Relaxed surfaces of Co3NiAlSi3 (P1)

Miller indices refer to the conventional cell with roughly a = 4.4 Å, b = 4.4 Å, c = 4.4 Å, alpha = 89.5°, beta = 89.5°, gamma = 89.5°. A slab's termination, or an adsorbate's site, needn't be the most stable one. Unless it was free, the lattice is the bulk crystal's, which may come from another functional.

A (021) slab (4 Al, 12 Co, 4 Ni and 12 Si atoms), relaxed in RPBE with the first 16 atoms held:
32
Lattice="4.515 0 0 -0.0474 10.01 0 0 0 20.6918" pbc="T T F"
Si 0.625 7.982 5.803
Co 1.636 3.056 5.949
Al 3.866 2.264 5.958
Si 1.655 0.678 6.054
Co 0.656 5.694 6.091
Si 2.943 4.927 6.225
Ni 2.841 7.26 6.195
Co 3.894 9.836 6.369
Si 0.729 3.992 7.786
Co 1.608 9.097 7.804
Co 0.717 1.639 8.017
Si 1.554 6.624 8.069
Ni 2.897 3.199 8.226
Al 3.844 8.223 8.165
Co 3.867 5.753 8.345
Si 3.035 0.84 8.379
Co 1.629 5.072 9.81
Si 0.74 9.926 9.838
Co 0.702 7.587 10.034
Si 1.597 2.594 10.083
Al 3.875 4.193 10.185
Ni 2.927 9.174 10.26
Co 3.933 1.692 10.356
Si 3.006 6.805 10.428
Co 1.705 0.982 11.77
Si 0.697 5.856 11.939
Co 0.702 3.51 12.006
Ni 2.915 5.138 12.213
Si 1.594 8.562 12.192
Al 3.974 0.199 12.343
Co 3.89 7.711 12.309
Si 2.988 2.8 12.386

A (021) slab with C added as an adsorbate (8 Al, 1 C, 24 Co, 8 Ni and 24 Si atoms), relaxed in RPBE with the first 32 atoms held:
65
Lattice="9.0301 0 0 -0.0474 10.01 0 0 0 20.6918" pbc="T T F"
Si 2.984 2.805 5.792
Si 7.499 2.805 5.792
Al 3.961 0.192 5.86
Al 8.476 0.192 5.86
Co 3.884 7.711 5.888
Co 8.399 7.711 5.888
Ni 2.924 5.144 5.978
Ni 7.439 5.144 5.978
Si 1.586 8.568 6
Si 6.101 8.568 6
Co 0.704 3.516 6.174
Co 5.219 3.516 6.174
Si 0.706 5.863 6.253
Si 5.221 5.863 6.253
Co 1.693 0.985 6.413
Co 6.208 0.985 6.413
Co 3.908 1.714 7.82
Co 8.423 1.714 7.82
Si 3.029 6.81 7.786
Si 7.544 6.81 7.786
Ni 2.891 9.169 7.939
Ni 7.406 9.169 7.939
Al 3.886 4.184 8.001
Al 8.401 4.184 8.001
Si 1.596 2.584 8.097
Si 6.111 2.584 8.097
Co 0.711 7.61 8.149
Co 5.226 7.61 8.149
Co 1.65 5.057 8.361
Co 6.165 5.057 8.361
Si 0.723 9.963 8.379
Si 5.238 9.963 8.379
Si 7.563 0.848 9.819
Si 3.051 0.854 9.825
Co 3.856 5.759 9.806
Co 8.372 5.748 9.862
Ni 2.911 3.19 9.976
Ni 7.43 3.189 9.981
Al 3.848 8.225 10.027
Al 8.362 8.218 10.027
Si 1.576 6.633 10.108
Si 6.082 6.629 10.125
Co 0.708 1.648 10.181
Co 5.217 1.657 10.165
Si 0.714 3.978 10.3
Si 5.222 3.995 10.38
Co 1.625 9.114 10.362
Co 6.138 9.109 10.371
Co 3.875 9.829 11.838
Co 8.409 9.818 11.836
Si 3.036 4.9 11.894
Si 7.417 4.911 12.02
Ni 2.828 7.23 11.973
Ni 7.379 7.242 12.005
Si 6.138 0.683 12.136
Co 5.19 5.704 12.095
Si 1.627 0.687 12.153
Al 8.32 2.167 12.246
Co 6.066 3.061 12.235
Co 0.679 5.608 12.187
Al 3.812 2.249 12.263
Co 1.536 3.207 12.259
Si 0.646 7.988 12.387
Si 5.159 7.991 12.378
C 0.004 4.03 12.845

A (021) slab with C added as an adsorbate (8 Al, 1 C, 24 Co, 8 Ni and 24 Si atoms), relaxed in RPBE with the first 32 atoms held:
65
Lattice="9.0301 0 0 -0.0474 10.01 0 0 0 20.6918" pbc="T T F"
Si 0.625 7.982 5.803
Si 5.14 7.982 5.803
Co 1.636 3.056 5.949
Co 6.151 3.056 5.949
Al 3.866 2.264 5.958
Al 8.381 2.264 5.958
Si 1.655 0.678 6.054
Si 6.17 0.678 6.054
Co 0.656 5.694 6.091
Co 5.171 5.694 6.091
Si 2.943 4.927 6.225
Si 7.458 4.927 6.225
Ni 2.841 7.26 6.195
Ni 7.357 7.26 6.195
Co 3.894 9.836 6.369
Co 8.41 9.836 6.369
Si 0.729 3.992 7.786
Si 5.244 3.992 7.786
Co 1.608 9.097 7.804
Co 6.123 9.097 7.804
Co 0.717 1.639 8.017
Co 5.232 1.639 8.017
Si 1.554 6.624 8.069
Si 6.069 6.624 8.069
Ni 2.897 3.199 8.226
Ni 7.412 3.199 8.226
Al 3.844 8.223 8.165
Al 8.359 8.223 8.165
Co 3.867 5.753 8.345
Co 8.382 5.753 8.345
Si 3.035 0.84 8.379
Si 7.55 0.84 8.379
Co 1.642 5.059 9.796
Co 6.151 5.064 9.815
Si 0.721 9.919 9.837
Si 5.237 9.928 9.834
Si 6.145 2.607 10.035
Co 0.716 7.585 10.027
Co 5.222 7.592 10.031
Si 1.597 2.584 10.079
Al 3.873 4.196 10.189
Al 8.409 4.197 10.18
Ni 2.924 9.179 10.261
Ni 7.395 9.186 10.26
Co 3.956 1.688 10.442
Co 8.416 1.688 10.358
Si 3.005 6.798 10.423
Si 7.524 6.81 10.42
Co 1.631 0.961 11.749
Co 6.161 1.127 11.852
Si 0.741 5.867 11.937
Si 5.253 5.863 11.935
Co 0.741 3.537 12.005
Co 5.284 3.495 11.97
Ni 2.958 5.117 12.236
Ni 7.458 5.135 12.216
Si 1.571 8.542 12.19
Si 6.117 8.511 12.208
Al 8.438 0.147 12.337
Co 3.89 7.656 12.311
Co 8.403 7.686 12.306
Al 3.868 0.021 12.431
Si 7.643 2.807 12.395
Si 2.936 2.773 12.503
C 4.603 1.865 12.623
